Relaxed structures from a DFT study of the gas-phase oxidative addition Mo(CO)5 + SiH2Cl2 → MoH(SiHCl2)(CO)5

They can include metastable forms and fragments. Learned potentials proposed many of the starting structures.

A free molecule (5 C, 2 Cl, 2 H, 1 Mo, 5 O and 1 Si atoms, singlet), relaxed in ωB97X-D3(BJ):
16
pbc="F F F"
Mo 0.161 -0.501 -0.156
C 1.148 -1.428 1.426
O 1.676 -1.931 2.297
C -0.24 -2.329 -1.011
O -0.455 -3.343 -1.483
C -0.818 0.365 -1.726
O -1.37 0.832 -2.608
C -1.575 -0.698 0.903
O -2.548 -0.822 1.485
C 1.92 -0.342 -1.257
O 2.875 -0.247 -1.867
Cl -0.239 2.196 2.687
Si -0.347 1.877 0.658
H -1.772 2.089 0.334
Cl 0.624 3.408 -0.312
H 0.959 0.874 0.63

The reactants' complex (5 C, 2 Cl, 2 H, 1 Mo, 5 O and 1 Si atoms, singlet), relaxed in ωB97X-D3(BJ):
16
pbc="F F F"
Mo -0.494 -0.599 0.263
C -2.402 -1.046 0.303
O -3.522 -1.312 0.329
C -0.185 -2.14 1.598
O -0.084 -3.005 2.335
C -0.997 0.88 -1.054
O -1.373 1.675 -1.785
C -0.23 -1.89 -1.312
O -0.125 -2.61 -2.192
C -0.779 0.712 1.823
O -0.982 1.434 2.684
Cl 1.35 3.095 0.283
Si 2.296 1.624 -0.738
H 3.738 1.916 -0.798
H 1.673 1.417 -2.053
Cl 2.115 -0.15 0.313
